Relaxed point defects in SrMg5Ge2 (Immm)

Each is one defect in a periodic cell, named by the atoms that it adds and removes. Nearby atoms may have rearranged, and its site needn't be the most stable one. Unless it was free, the lattice is the bulk crystal's, which may come from another functional.

One interstitial Cd atom (CdGe16Mg40Sr8), relaxed in r2SCAN with the lattice free:
65
Lattice="-8.7072 8.1451 0 0 -8.1451 10.7373 17.4145 -16.2903 21.4745" pbc="T T T"
Mg -6.409 5.538 1.608
Mg 0.019 -1.451 3.677
Mg -4.444 1.533 3.792
Mg -2.165 0.123 5.304
Sr 2.189 -3.995 5.363
Mg -0.035 -1.44 6.927
Mg -4.356 1.547 6.991
Ge 0.044 -3.995 7.891
Ge -6.47 -0.01 8.113
Ge -2.165 0.051 8.1
Mg 2.162 -5.587 9.132
Mg 2.079 -2.607 9.119
Mg -2.165 -2.497 9.118
Sr 4.414 -8.113 10.732
Sr 8.67 -8.113 10.732
Mg -0.181 -4.296 10.732
Mg 4.329 -4.085 10.732
Sr -8.395 -0.257 10.732
Mg 2.162 -5.587 12.332
Mg 2.079 -2.607 12.345
Mg -2.165 -2.497 12.346
Mg -2.165 -5.358 13.065
Ge 2.238 -8.155 13.351
Ge 6.542 -8.094 13.364
Ge -4.374 -3.995 13.573
Ge 0.044 -3.995 13.573
Mg 4.412 -9.585 14.538
Mg 8.672 -9.585 14.538
Mg 0.114 -6.613 14.53
Mg 4.351 -6.598 14.473
Sr 10.896 -12.14 16.101
Mg 2.189 -8.123 16.101
Mg 6.542 -8.022 16.16
Sr 6.542 -12.127 16.266
Mg 0.026 -6.598 17.729
Mg 4.263 -6.613 17.672
Mg 4.358 -9.596 17.787
Mg 8.727 -9.596 17.787
Ge 4.34 -12.178 18.735
Ge 8.744 -12.178 18.735
Ge 2.139 -8.155 18.85
Ge 6.542 -8.101 18.985
Mg 6.542 -13.692 19.86
Mg 10.923 -13.732 19.869
Mg 11.005 -10.752 19.856
Mg 6.542 -10.713 19.886
Cd 15.249 -14.728 21.469
Mg 13.266 -12.441 21.469
Mg 8.756 -12.23 21.469
Sr 4.065 -8.402 21.469
Mg 6.542 -13.692 23.079
Mg 10.923 -13.732 23.069
Mg 6.542 -10.713 23.053
Ge 15.249 -16.246 23.954
Ge 10.847 -16.301 24.088
Ge 4.34 -12.178 24.204
Ge 8.744 -12.178 24.204
Mg 13.065 -17.741 25.151
Mg 8.733 -14.743 25.21
Sr 6.542 -12.127 26.673
Mg 10.896 -16.268 26.838
Mg 13.12 -17.73 28.401
Mg 8.821 -14.758 28.409
Ge 13.04 -20.285 29.366
Mg 15.249 -21.649 29.873
